Relaxed point defects in HgTe4Zn3 (P3m1)

Each is one defect in a periodic cell, named by the atoms that it adds and removes. Nearby atoms may have rearranged, and its site needn't be the most stable one. Unless it was free, the lattice is the bulk crystal's, which may come from another functional.

Te in place of one Zn atom (Hg7Te29Zn20, charge +2), relaxed in r2SCAN+rVV10:
56
Lattice="-8.7151 -7.5475 0 -10.8938 3.7737 0 0 0 -14.4446" pbc="T T T"
Hg -13.034 -5.04 -14.382
Hg -8.896 -4.929 -14.396
Hg -10.898 -1.252 -14.425
Hg -2.228 -1.286 -14.384
Hg -6.571 -1.237 -14.4
Hg -15.083 -1.148 -14.38
Hg -8.721 2.333 -14.405
Te -10.878 -1.253 -11.669
Te -8.707 2.526 -11.651
Te -13.065 -5.036 -11.641
Te -8.708 -5.034 -11.647
Te -15.241 -1.265 -11.635
Te -6.532 -1.261 -11.647
Te -2.172 -1.262 -11.642
Zn -10.891 -6.291 -10.82
Zn -17.425 -2.506 -10.802
Zn -13.036 -2.514 -10.835
Zn -8.708 -2.504 -10.827
Zn -4.352 -2.504 -10.821
Zn -10.884 1.26 -10.831
Zn -6.528 1.255 -10.829
Te -10.902 -6.288 -8.182
Te -13.067 -2.516 -8.197
Te -8.716 -2.489 -8.19
Te -4.358 -2.496 -8.186
Te -10.912 1.26 -8.193
Te -6.527 1.26 -8.191
Te -17.438 -2.518 -8.135
Zn -8.74 -5.011 -7.4
Zn -15.238 -1.252 -7.398
Zn -8.725 2.48 -7.385
Zn -13.076 -5.029 -7.339
Zn -10.904 -1.26 -7.345
Zn -6.538 -1.262 -7.339
Zn -2.179 -1.259 -7.332
Te -13.112 -5.045 -4.692
Te -8.963 -4.85 -4.737
Te -6.501 -1.306 -4.688
Te -10.932 -1.228 -4.699
Te -2.158 -1.207 -4.685
Te -14.943 -1.139 -4.748
Te -8.71 2.183 -4.722
Zn -10.998 -6.299 -3.776
Zn -12.965 -2.603 -3.753
Te -17.438 -2.521 -3.76
Zn -8.73 -2.368 -3.799
Zn -4.311 -2.443 -3.79
Zn -11.001 1.223 -3.757
Zn -6.451 1.156 -3.758
Te -10.904 -6.33 -1.177
Te -13.061 -2.545 -1.161
Te -8.717 -2.474 -1.196
Te -4.403 -2.485 -1.188
Te -10.945 1.272 -1.164
Te -6.49 1.275 -1.167
Te -17.434 -2.502 -0.996

Te in place of one Zn atom (Hg7Te29Zn20, charge +1, atomic moments summing to 0.6 μB), relaxed in r2SCAN+rVV10:
56
Lattice="-8.7151 -7.5475 0 -10.8938 3.7737 0 0 0 -14.4446" pbc="T T T"
Hg -13.036 -5.054 -14.412
Hg -8.846 -5.002 -14.388
Hg -2.227 -1.273 -14.429
Hg -6.563 -1.228 -14.422
Hg -14.957 -1.1 -14.356
Hg -8.755 2.397 -14.392
Te -13.06 -5.025 -11.658
Te -6.517 -1.263 -11.657
Te -2.159 -1.251 -11.669
Te -10.887 -1.248 -11.706
Te -8.719 -5.015 -11.625
Te -15.23 -1.249 -11.618
Te -8.704 2.513 -11.628
Zn -10.895 -6.286 -10.817
Zn -17.428 -2.505 -10.803
Zn -13.035 -2.505 -10.821
Zn -8.714 -2.476 -10.827
Zn -4.327 -2.492 -10.808
Zn -10.885 1.252 -10.827
Zn -6.513 1.253 -10.832
Te -10.908 -6.293 -8.188
Te -13.052 -2.513 -8.185
Te -8.702 -2.467 -8.194
Te -4.339 -2.495 -8.178
Te -10.908 1.26 -8.194
Te -6.512 1.254 -8.203
Te -17.418 -2.492 -8.147
Zn -8.741 -5.007 -7.426
Zn -8.711 2.504 -7.423
Zn -13.075 -5.029 -7.331
Zn -10.895 -1.255 -7.308
Zn -6.513 -1.258 -7.315
Zn -2.17 -1.256 -7.306
Zn -15.206 -1.239 -7.321
Te -9.009 -4.767 -4.795
Te -8.655 2.115 -4.793
Te -13.141 -5.021 -4.698
Te -10.942 -1.261 -4.673
Te -6.442 -1.322 -4.674
Te -15.148 -1.231 -4.705
Te -2.127 -1.191 -4.673
Zn -10.995 -6.23 -3.836
Zn -13.08 -2.538 -3.818
Zn -4.241 -2.541 -3.835
Zn -8.695 -2.326 -3.789
Zn -6.423 1.14 -3.763
Zn -10.944 1.212 -3.819
Te -17.908 -2.787 -3.536
Te -10.895 -6.308 -1.216
Te -13.04 -2.557 -1.199
Te -8.696 -2.511 -1.185
Te -4.393 -2.48 -1.216
Te -10.93 1.284 -1.203
Te -6.523 1.286 -1.165
Te -17.327 -2.447 -0.803
Hg -10.885 -1.242 -0.04

Hg in place of one Te atom (Hg8Te27Zn21, charge +2), relaxed in r2SCAN+rVV10:
56
Lattice="-8.7151 -7.5475 0 -10.8938 3.7737 0 0 0 -14.4446" pbc="T T T"
Hg -12.818 -5.008 -14.39
Hg -6.643 -1.126 -14.421
Hg -8.67 2.203 -14.365
Hg -8.882 -4.916 -14.34
Hg -2.342 -1.379 -14.349
Hg -15.1 -1.153 -14.318
Te -6.536 -1.255 -11.655
Te -10.891 -1.248 -11.698
Te -13.049 -5.023 -11.643
Te -8.695 -5.033 -11.618
Te -15.257 -1.275 -11.602
Te -2.177 -1.271 -11.617
Te -8.701 2.52 -11.638
Zn -10.892 -6.29 -10.79
Zn -17.432 -2.524 -10.782
Zn -13.031 -2.508 -10.792
Zn -8.716 -2.479 -10.81
Zn -4.367 -2.503 -10.79
Zn -10.877 1.243 -10.798
Zn -6.513 1.253 -10.797
Te -10.892 -6.293 -8.156
Te -17.44 -2.519 -8.152
Te -13.066 -2.513 -8.158
Te -8.727 -2.497 -8.177
Te -4.383 -2.506 -8.16
Te -10.897 1.26 -8.161
Te -6.535 1.265 -8.16
Zn -13.071 -5.034 -7.306
Zn -8.731 -5.016 -7.336
Zn -15.249 -1.261 -7.338
Zn -10.9 -1.259 -7.296
Zn -6.561 -1.256 -7.301
Zn -2.189 -1.276 -7.316
Zn -8.721 2.501 -7.306
Te -13.06 -5.03 -4.66
Te -8.739 -5.021 -4.661
Te -2.192 -1.263 -4.667
Te -15.217 -1.245 -4.664
Te -10.895 -1.257 -4.649
Te -6.546 -1.251 -4.647
Te -8.722 2.488 -4.63
Zn -17.423 -2.5 -4.181
Zn -10.904 -6.3 -3.834
Zn -13.05 -2.525 -3.83
Zn -8.712 -2.5 -3.826
Zn -4.366 -2.495 -3.835
Zn -10.922 1.257 -3.835
Zn -6.511 1.26 -3.823
Hg -17.422 -2.541 -1.327
Te -10.777 -6.418 -1.193
Te -13.138 -2.519 -1.193
Te -8.754 -2.502 -1.191
Te -4.514 -2.546 -1.194
Te -10.946 1.378 -1.199
Te -6.39 1.388 -1.19
Hg -10.974 -1.165 -0.036

Hg in place of one Te atom (Hg8Te27Zn21, charge -2), relaxed in r2SCAN+rVV10:
56
Lattice="-8.7151 -7.5475 0 -10.8938 3.7737 0 0 0 -14.4446" pbc="T T T"
Hg -7.523 -4.705 -13.962
Hg -15.901 -2.464 -13.888
Te -13.116 -5.016 -11.822
Te -6.581 -1.249 -11.788
Te -2.21 -1.235 -11.829
Te -10.928 -1.234 -11.719
Te -8.79 2.48 -11.63
Te -8.798 -5.022 -11.407
Te -15.249 -1.247 -11.447
Zn -11.039 -6.328 -10.856
Zn -4.372 -2.389 -10.881
Zn -6.572 1.276 -10.886
Zn -13.032 -2.568 -10.819
Zn -8.726 -2.445 -10.811
Zn -10.98 1.28 -10.822
Zn -17.474 -2.567 -10.691
Te -10.969 -6.307 -8.184
Te -13.043 -2.531 -8.158
Te -4.383 -2.475 -8.202
Te -8.747 -2.416 -8.156
Te -10.981 1.286 -8.154
Te -6.496 1.259 -8.204
Te -17.461 -2.545 -8.069
Zn -8.802 -4.987 -7.429
Zn -15.234 -1.247 -7.392
Zn -8.72 2.424 -7.352
Zn -6.543 -1.243 -7.258
Zn -13.074 -5.022 -7.223
Zn -10.941 -1.211 -7.222
Zn -2.237 -1.239 -7.206
Te -8.794 -4.953 -4.814
Te -15.228 -1.2 -4.776
Te -8.679 2.438 -4.714
Te -13.036 -4.991 -4.579
Te -6.527 -1.265 -4.609
Te -10.954 -1.207 -4.584
Te -2.181 -1.215 -4.561
Zn -17.461 -2.514 -4.247
Zn -8.749 -2.475 -3.755
Zn -13.148 -2.465 -3.695
Zn -4.357 -2.511 -3.665
Zn -10.86 1.315 -3.685
Zn -6.481 1.253 -3.732
Zn -10.833 -6.23 -3.647
Hg -17.597 -2.229 -1.803
Te -9.026 -2.576 -1.151
Te -6.14 1.159 -1.158
Te -10.325 -6.094 -1.06
Te -4.372 -2.923 -1.078
Te -13.422 -2.227 -1.078
Te -10.762 1.599 -1.08
Hg -2.529 -1.041 -0.419
Hg -12.622 -4.753 -0.313
Hg -6.642 -1.438 -0.309
Hg -8.326 2.749 -0.246
Hg -11.062 -0.97 -0.132

Hg in place of one Te atom (Hg8Te27Zn21, charge -4), loosely relaxed in r2SCAN+rVV10:
56
Lattice="-8.7151 -7.5475 0 -10.8938 3.7737 0 0 0 -14.4446" pbc="T T T"
Hg -18.671 -3.19 -13.921
Hg -6.358 -4.318 -13.515
Te -13.006 -5.088 -11.782
Te -10.849 -1.286 -11.786
Te -2.115 -1.323 -11.825
Te -6.466 -1.32 -11.654
Te -8.627 2.43 -11.673
Te -8.728 -5.082 -11.464
Te -15.101 -1.403 -11.546
Zn -4.235 -2.614 -10.871
Zn -10.828 1.232 -10.887
Zn -10.914 -6.401 -10.846
Zn -12.899 -2.62 -10.803
Zn -8.709 -2.524 -10.83
Zn -6.464 1.232 -10.843
Zn -17.357 -2.612 -10.733
Te -10.933 -6.345 -8.156
Te -4.339 -2.516 -8.169
Te -10.934 1.21 -8.183
Te -17.421 -2.559 -8.086
Te -13.005 -2.599 -8.117
Te -8.71 -2.474 -8.138
Te -6.483 1.208 -8.145
Zn -8.759 -5.034 -7.385
Zn -15.197 -1.291 -7.365
Zn -8.72 2.418 -7.357
Zn -13.057 -5.088 -7.167
Zn -10.903 -1.276 -7.19
Zn -6.513 -1.29 -7.214
Zn -2.172 -1.291 -7.22
Te -8.78 -4.998 -4.771
Te -15.232 -1.215 -4.748
Te -8.705 2.468 -4.736
Te -10.973 -1.258 -4.559
Te -6.56 -1.268 -4.565
Te -2.148 -1.232 -4.584
Te -13.085 -5.003 -4.534
Zn -17.418 -2.481 -3.899
Zn -10.871 -6.243 -3.658
Zn -4.349 -2.484 -3.701
Zn -10.865 1.258 -3.656
Zn -13.174 -2.474 -3.57
Zn -8.768 -2.494 -3.63
Zn -6.528 1.247 -3.613
Hg -6.877 -4.747 -1.795
Hg -16.744 -3.794 -1.582
Te -10.426 -5.944 -1.102
Te -4.238 -2.695 -1.126
Te -10.474 1.432 -1.102
Te -8.986 -2.531 -1.041
Te -13.774 -2.32 -1.017
Te -6.524 1.271 -1
Hg -2.091 -1.094 -0.566
Hg -12.869 -4.9 -0.389
Hg -11.363 -1.112 -0.392
Hg -6.564 -1.353 -0.153

Hg in place of one Te atom (Hg8Te27Zn21, charge +1, atomic moments summing to 0.6 μB), relaxed in r2SCAN+rVV10:
56
Lattice="-8.7151 -7.5475 0 -10.8938 3.7737 0 0 0 -14.4446" pbc="T T T"
Hg -16.121 -1.309 -14.362
Hg -2.33 -1.154 -14.415
Hg -8.137 -4.891 -14.34
Hg -8.51 2.052 -14.291
Te -13.033 -5.023 -11.722
Te -10.889 -1.256 -11.693
Te -6.527 -1.245 -11.729
Te -8.691 -5.038 -11.583
Te -15.231 -1.264 -11.646
Te -2.181 -1.263 -11.642
Te -8.7 2.54 -11.589
Zn -10.91 -6.292 -10.802
Zn -13.033 -2.539 -10.807
Zn -8.678 -2.478 -10.825
Zn -4.378 -2.504 -10.817
Zn -10.896 1.242 -10.809
Zn -6.485 1.252 -10.834
Zn -17.384 -2.443 -10.732
Te -10.897 -6.292 -8.153
Te -13.071 -2.52 -8.156
Te -8.729 -2.487 -8.177
Te -4.369 -2.504 -8.169
Te -10.912 1.248 -8.164
Te -6.486 1.244 -8.187
Te -17.44 -2.537 -8.112
Zn -8.695 2.448 -7.378
Zn -13.058 -5.028 -7.258
Zn -8.737 -5.013 -7.335
Zn -15.248 -1.257 -7.331
Zn -10.912 -1.266 -7.267
Zn -6.549 -1.27 -7.295
Zn -2.185 -1.264 -7.274
Te -8.739 -5.014 -4.671
Te -15.23 -1.238 -4.677
Te -8.689 2.419 -4.724
Te -13.032 -5.02 -4.603
Te -10.931 -1.285 -4.609
Te -6.55 -1.258 -4.636
Te -2.178 -1.259 -4.614
Zn -17.422 -2.55 -4.243
Zn -8.717 -2.498 -3.759
Zn -4.38 -2.491 -3.773
Zn -10.878 1.242 -3.814
Zn -6.493 1.255 -3.793
Zn -10.869 -6.298 -3.715
Zn -13.1 -2.521 -3.693
Hg -17.673 -3.089 -1.668
Te -10.884 1.432 -1.167
Te -6.217 1.399 -1.175
Te -10.529 -6.195 -1.08
Te -4.393 -2.611 -1.143
Te -8.884 -2.468 -1.131
Te -13.509 -2.298 -1.091
Hg -12.634 -4.706 -0.067
Hg -6.593 -1.184 -0.139
Hg -11.195 -1.138 -0.037

Hg in place of one Te atom (Hg8Te27Zn21, charge -1, atomic moments summing to 0.6 μB), relaxed in r2SCAN+rVV10:
56
Lattice="-8.7151 -7.5475 0 -10.8938 3.7737 0 0 0 -14.4446" pbc="T T T"
Hg -8.431 2.784 -14.435
Hg -7.947 -4.89 -14.109
Hg -16.042 -2.205 -13.985
Te -13.076 -5.002 -11.805
Te -6.54 -1.23 -11.786
Te -2.183 -1.234 -11.795
Te -10.903 -1.241 -11.719
Te -8.734 2.511 -11.56
Te -15.214 -1.207 -11.489
Te -8.72 -5.011 -11.418
Zn -10.991 -6.308 -10.862
Zn -6.501 1.268 -10.87
Zn -13.024 -2.55 -10.813
Zn -8.686 -2.41 -10.82
Zn -4.357 -2.38 -10.845
Zn -10.951 1.266 -10.83
Zn -17.38 -2.514 -10.674
Te -10.948 -6.288 -8.201
Te -13.031 -2.524 -8.156
Te -4.361 -2.455 -8.185
Te -8.722 -2.411 -8.171
Te -10.961 1.279 -8.17
Te -6.495 1.269 -8.202
Te -17.443 -2.516 -8.064
Zn -8.795 -4.968 -7.433
Zn -15.207 -1.223 -7.386
Zn -8.721 2.441 -7.365
Zn -6.526 -1.226 -7.258
Zn -13.073 -5.024 -7.232
Zn -10.914 -1.217 -7.221
Zn -2.202 -1.223 -7.227
Te -8.827 -4.941 -4.818
Te -15.217 -1.197 -4.768
Te -8.684 2.462 -4.734
Te -13.038 -4.986 -4.588
Te -10.94 -1.214 -4.569
Te -6.531 -1.243 -4.604
Te -2.187 -1.229 -4.573
Zn -17.478 -2.466 -4.35
Zn -8.731 -2.485 -3.762
Zn -6.493 1.285 -3.753
Zn -10.855 -6.251 -3.689
Zn -13.138 -2.471 -3.688
Zn -4.373 -2.505 -3.679
Zn -10.856 1.323 -3.716
Hg -17.677 -2.438 -1.887
Te -10.449 -6.199 -1.077
Te -4.4 -2.944 -1.09
Te -8.902 -2.57 -1.14
Te -13.432 -2.288 -1.06
Te -6.302 1.283 -1.145
Te -10.735 1.518 -1.092
Hg -12.692 -4.828 -0.264
Hg -6.525 -1.345 -0.269
Hg -2.429 -1.214 -0.283
Hg -11.067 -1.074 -0.119

Hg in place of one Te atom (Hg8Te27Zn21, charge -3, atomic moments summing to 0.6 μB), loosely relaxed in r2SCAN+rVV10:
56
Lattice="-8.7151 -7.5475 0 -10.8938 3.7737 0 0 0 -14.4446" pbc="T T T"
Hg -18.564 -3.385 -13.987
Hg -16.43 -1.298 -13.946
Te -13.017 -5.061 -11.774
Te -2.138 -1.249 -11.801
Te -8.677 -5.026 -11.697
Te -6.499 -1.288 -11.676
Te -10.881 -1.24 -11.732
Te -8.667 2.492 -11.614
Te -15.186 -1.276 -11.377
Zn -10.828 -6.29 -10.877
Zn -8.712 -2.532 -10.861
Zn -12.947 -2.594 -10.823
Zn -4.276 -2.447 -10.807
Zn -10.878 1.292 -10.847
Zn -6.481 1.254 -10.85
Zn -17.474 -2.548 -10.687
Te -10.953 -6.311 -8.188
Te -8.749 -2.46 -8.182
Te -10.958 1.242 -8.16
Te -6.52 1.24 -8.157
Te -13.056 -2.554 -8.138
Te -17.477 -2.514 -8.063
Te -4.368 -2.469 -8.122
Zn -8.811 -4.994 -7.386
Zn -15.245 -1.257 -7.344
Zn -8.743 2.463 -7.346
Zn -13.084 -5.051 -7.199
Zn -10.929 -1.264 -7.211
Zn -6.572 -1.265 -7.219
Zn -2.188 -1.244 -7.196
Te -8.818 -4.97 -4.784
Te -15.278 -1.218 -4.719
Te -8.74 2.482 -4.721
Te -13.095 -5.017 -4.555
Te -6.578 -1.267 -4.563
Te -10.97 -1.243 -4.565
Te -2.186 -1.229 -4.552
Zn -17.481 -2.472 -3.896
Zn -10.878 -6.244 -3.656
Zn -4.38 -2.503 -3.685
Zn -13.167 -2.48 -3.648
Zn -8.782 -2.48 -3.623
Zn -10.89 1.277 -3.644
Zn -6.546 1.25 -3.626
Hg -7.254 -4.894 -1.725
Hg -16.514 -3.702 -1.676
Te -10.401 -6.034 -1.086
Te -4.246 -2.723 -1.078
Te -13.612 -2.367 -1.06
Te -10.474 1.386 -1.076
Te -8.913 -2.55 -1.009
Te -6.525 1.263 -1.006
Hg -2.074 -1.163 -0.435
Hg -12.844 -4.977 -0.331
Hg -6.524 -1.364 -0.156
Hg -11.278 -1.13 -0.215

Hg in place of one Te atom (Hg8Te27Zn21, charge -5, atomic moments summing to 0.5 μB), relaxed in r2SCAN+rVV10:
56
Lattice="-8.7151 -7.5475 0 -10.8938 3.7737 0 0 0 -14.4446" pbc="T T T"
Hg -18.567 -3.122 -13.981
Hg -6.417 -4.185 -13.501
Te -13.02 -5.093 -11.777
Te -10.854 -1.3 -11.763
Te -2.126 -1.331 -11.818
Te -8.634 2.418 -11.669
Te -15.116 -1.398 -11.561
Te -6.476 -1.299 -11.6
Te -8.743 -5.083 -11.457
Zn -4.255 -2.608 -10.857
Zn -10.84 1.219 -10.888
Zn -10.925 -6.404 -10.846
Zn -17.368 -2.615 -10.759
Zn -12.927 -2.623 -10.801
Zn -8.705 -2.517 -10.8
Zn -6.464 1.233 -10.801
Te -4.342 -2.526 -8.153
Te -10.946 1.209 -8.184
Te -10.948 -6.355 -8.148
Te -17.435 -2.576 -8.101
Te -13.012 -2.603 -8.11
Te -8.718 -2.479 -8.109
Te -6.478 1.207 -8.111
Zn -8.772 -5.047 -7.382
Zn -15.214 -1.303 -7.363
Zn -8.725 2.397 -7.359
Zn -10.913 -1.27 -7.175
Zn -6.514 -1.295 -7.184
Zn -2.175 -1.296 -7.202
Zn -13.058 -5.086 -7.136
Te -8.795 -4.992 -4.777
Te -15.269 -1.245 -4.761
Te -8.692 2.403 -4.76
Te -2.127 -1.225 -4.577
Te -13.092 -5.023 -4.508
Te -6.544 -1.296 -4.541
Te -11.003 -1.249 -4.55
Zn -17.479 -2.538 -3.867
Zn -4.308 -2.533 -3.725
Zn -10.861 -6.242 -3.64
Zn -13.22 -2.477 -3.58
Zn -8.792 -2.509 -3.632
Zn -6.543 1.224 -3.593
Zn -10.847 1.266 -3.638
Hg -6.86 -4.647 -1.849
Hg -16.627 -3.691 -1.628
Te -4.153 -2.811 -1.176
Te -10.408 -5.983 -1.085
Te -9.005 -2.548 -1.065
Te -10.43 1.487 -1.102
Te -13.77 -2.284 -1.023
Te -6.594 1.308 -0.99
Hg -2.086 -1.133 -0.595
Hg -12.87 -4.883 -0.469
Hg -11.325 -1.078 -0.424
Hg -6.469 -1.346 -0.207

Zn in place of one Te atom (Hg7Te27Zn22, charge +2), relaxed in r2SCAN+rVV10:
56
Lattice="-8.7151 -7.5475 0 -10.8938 3.7737 0 0 0 -14.4446" pbc="T T T"
Hg -12.809 -4.977 -14.412
Hg -8.766 -4.988 -14.354
Hg -15.273 -1.262 -14.37
Hg -10.977 -1.129 -14.436
Hg -8.653 2.287 -14.373
Hg -2.328 -1.372 -14.344
Te -13.039 -5.022 -11.655
Te -10.883 -1.251 -11.669
Te -6.528 -1.24 -11.669
Te -8.685 -5.032 -11.598
Te -15.244 -1.264 -11.606
Te -2.171 -1.27 -11.61
Te -8.694 2.522 -11.616
Zn -10.89 -6.291 -10.79
Zn -17.408 -2.511 -10.751
Zn -13.033 -2.515 -10.789
Zn -8.689 -2.473 -10.81
Zn -4.371 -2.495 -10.793
Zn -10.875 1.246 -10.788
Zn -6.495 1.261 -10.795
Te -10.894 -6.297 -8.155
Te -13.068 -2.513 -8.153
Te -8.724 -2.497 -8.175
Te -4.382 -2.505 -8.162
Te -10.905 1.255 -8.157
Te -6.527 1.26 -8.161
Te -17.439 -2.529 -8.121
Zn -13.069 -5.034 -7.305
Zn -8.741 -5.014 -7.335
Zn -15.244 -1.254 -7.331
Zn -10.9 -1.261 -7.294
Zn -6.558 -1.26 -7.298
Zn -2.192 -1.277 -7.31
Zn -8.721 2.472 -7.307
Te -13.054 -5.036 -4.656
Te -8.753 -5.003 -4.66
Te -2.2 -1.268 -4.66
Te -15.205 -1.245 -4.66
Te -10.896 -1.263 -4.641
Te -6.546 -1.253 -4.64
Te -8.718 2.468 -4.632
Zn -17.428 -2.505 -4.399
Zn -10.898 -6.311 -3.83
Zn -13.047 -2.542 -3.815
Zn -8.707 -2.485 -3.791
Zn -4.375 -2.498 -3.82
Zn -10.928 1.255 -3.835
Zn -6.499 1.261 -3.815
Te -10.765 -6.409 -1.184
Te -4.485 -2.574 -1.178
Te -13.142 -2.476 -1.172
Te -8.795 -2.53 -1.158
Te -10.925 1.391 -1.196
Te -6.381 1.381 -1.182
Zn -17.471 -2.623 -0.51
Hg -6.645 -1.161 -0.01

Zn in place of one Te atom (Hg7Te27Zn22, charge -2), relaxed in r2SCAN+rVV10:
56
Lattice="-8.7151 -7.5475 0 -10.8938 3.7737 0 0 0 -14.4446" pbc="T T T"
Hg -16.961 -4.538 -14.422
Hg -16.222 -1.728 -14.094
Te -13.052 -5.065 -11.795
Te -2.175 -1.282 -11.787
Te -10.918 -1.288 -11.719
Te -6.531 -1.301 -11.743
Te -8.725 -5.067 -11.626
Te -8.711 2.441 -11.581
Te -15.227 -1.296 -11.51
Zn -10.927 -6.337 -10.86
Zn -8.71 -2.533 -10.855
Zn -6.487 1.219 -10.858
Zn -13.02 -2.607 -10.818
Zn -4.333 -2.484 -10.84
Zn -10.941 1.225 -10.835
Zn -17.449 -2.57 -10.734
Te -10.932 -6.329 -8.185
Te -13.076 -2.547 -8.155
Te -8.738 -2.459 -8.193
Te -4.355 -2.506 -8.169
Te -10.944 1.237 -8.169
Te -6.491 1.228 -8.185
Te -17.472 -2.546 -8.103
Zn -8.788 -5.001 -7.373
Zn -15.264 -1.271 -7.323
Zn -6.534 -1.283 -7.255
Zn -8.716 2.425 -7.339
Zn -13.061 -5.049 -7.233
Zn -10.938 -1.265 -7.236
Zn -2.185 -1.278 -7.21
Te -8.779 -4.957 -4.762
Te -15.295 -1.246 -4.704
Te -8.686 2.471 -4.721
Te -13.051 -5.013 -4.587
Te -6.542 -1.271 -4.605
Te -10.975 -1.226 -4.591
Te -2.17 -1.241 -4.557
Zn -17.526 -2.502 -3.908
Zn -8.767 -2.487 -3.75
Zn -10.838 -6.241 -3.694
Zn -13.165 -2.481 -3.687
Zn -4.366 -2.53 -3.695
Zn -10.837 1.301 -3.679
Zn -6.522 1.256 -3.739
Zn -17.702 -2.707 -1.616
Te -10.38 -6.17 -1.087
Te -4.307 -2.838 -1.081
Te -13.57 -2.383 -1.066
Te -8.969 -2.312 -1.146
Te -6.273 1.224 -1.141
Te -10.578 1.433 -1.063
Hg -12.694 -4.897 -0.276
Hg -2.192 -1.25 -0.32
Hg -6.48 -1.354 -0.212
Hg -11.333 -1.071 -0.105
Hg -7.957 -4.68 -0.027

Zn in place of one Te atom (Hg7Te27Zn22, charge -4), loosely relaxed in r2SCAN+rVV10:
56
Lattice="-8.7151 -7.5475 0 -10.8938 3.7737 0 0 0 -14.4446" pbc="T T T"
Hg -6.498 -4.62 -14.079
Hg -16.099 -3.884 -14.134
Hg -19.174 -3.495 -13.588
Te -13.038 -5.012 -11.837
Te -10.899 -1.204 -11.802
Te -2.174 -1.218 -11.789
Te -15.208 -1.256 -11.681
Te -6.495 -1.257 -11.732
Te -8.706 -4.924 -11.512
Te -8.659 2.475 -11.453
Zn -10.897 -6.251 -10.866
Zn -13.028 -2.51 -10.89
Zn -4.304 -2.529 -10.857
Zn -8.735 -2.385 -10.831
Zn -10.936 1.27 -10.842
Zn -6.415 1.253 -10.84
Zn -17.377 -2.458 -10.728
Te -10.925 -6.279 -8.169
Te -13.077 -2.525 -8.184
Te -4.343 -2.505 -8.162
Te -8.741 -2.426 -8.151
Te -17.428 -2.512 -8.09
Te -6.48 1.223 -8.146
Te -10.944 1.259 -8.148
Zn -8.743 -4.985 -7.362
Zn -15.241 -1.259 -7.27
Zn -8.706 2.468 -7.336
Zn -13.068 -5.017 -7.232
Zn -10.952 -1.253 -7.222
Zn -6.515 -1.287 -7.226
Zn -2.191 -1.239 -7.226
Te -8.735 -4.973 -4.749
Te -8.679 2.5 -4.719
Te -13.067 -4.978 -4.603
Te -15.308 -1.251 -4.649
Te -6.542 -1.291 -4.584
Te -2.176 -1.252 -4.585
Te -10.953 -1.242 -4.586
Zn -10.865 -6.244 -3.751
Zn -6.511 1.248 -3.76
Zn -17.518 -2.525 -3.701
Zn -10.837 1.288 -3.7
Zn -13.153 -2.461 -3.612
Zn -8.761 -2.497 -3.645
Zn -4.356 -2.523 -3.635
Zn -17.846 -2.735 -1.381
Te -10.405 -6.023 -1.195
Te -6.445 1.172 -1.182
Te -8.889 -2.751 -1.066
Te -4.205 -2.846 -1.053
Te -10.433 1.451 -1.149
Te -13.527 -2.271 -1.025
Hg -2.11 -1.173 -0.596
Hg -12.829 -4.929 -0.55
Hg -11.069 -1.142 -0.462
Hg -6.535 -1.419 -0.28

Zn in place of one Te atom (Hg7Te27Zn22, charge +1, atomic moments summing to 0.6 μB), relaxed in r2SCAN+rVV10:
56
Lattice="-8.7151 -7.5475 0 -10.8938 3.7737 0 0 0 -14.4446" pbc="T T T"
Hg -8.387 -4.835 -14.438
Hg -6.699 -1.292 -14.417
Hg -2.186 -1.259 -14.413
Hg -11.189 -1.178 -14.384
Hg -15.356 -1.091 -14.308
Te -13.07 -5.049 -11.674
Te -8.717 2.473 -11.709
Te -8.713 -5.056 -11.637
Te -15.28 -1.294 -11.565
Te -10.908 -1.28 -11.636
Te -6.543 -1.271 -11.64
Te -2.179 -1.283 -11.637
Zn -10.911 -6.302 -10.811
Zn -17.471 -2.596 -10.778
Zn -13.059 -2.552 -10.792
Zn -8.708 -2.538 -10.802
Zn -4.362 -2.514 -10.792
Zn -10.875 1.247 -10.799
Zn -6.549 1.266 -10.805
Te -10.892 -6.302 -8.162
Te -8.73 -2.511 -8.163
Te -4.373 -2.508 -8.155
Te -10.906 1.251 -8.155
Te -6.531 1.258 -8.156
Te -17.449 -2.542 -8.128
Te -13.08 -2.528 -8.149
Zn -13.061 -5.046 -7.293
Zn -8.742 -5.026 -7.307
Zn -15.254 -1.262 -7.327
Zn -10.913 -1.267 -7.297
Zn -6.559 -1.266 -7.304
Zn -2.183 -1.274 -7.294
Zn -8.726 2.464 -7.278
Te -6.551 -1.26 -4.654
Te -15.222 -1.248 -4.653
Te -13.044 -5.041 -4.643
Te -8.765 -5.008 -4.635
Te -10.931 -1.262 -4.647
Te -2.189 -1.262 -4.64
Te -8.721 2.444 -4.601
Zn -17.443 -2.526 -4.389
Zn -13.068 -2.545 -3.771
Zn -8.724 -2.466 -3.796
Zn -4.378 -2.494 -3.808
Zn -6.477 1.243 -3.78
Zn -10.907 -6.32 -3.725
Zn -10.948 1.238 -3.748
Te -4.417 -2.465 -1.169
Te -8.929 -2.409 -1.18
Te -6.304 1.208 -1.174
Te -10.601 -6.278 -1.113
Te -13.321 -2.512 -1.143
Te -10.846 1.312 -1.131
Zn -17.362 -2.562 -0.714
Hg -8.505 2.547 -0.158
Hg -12.82 -5.028 -0.011
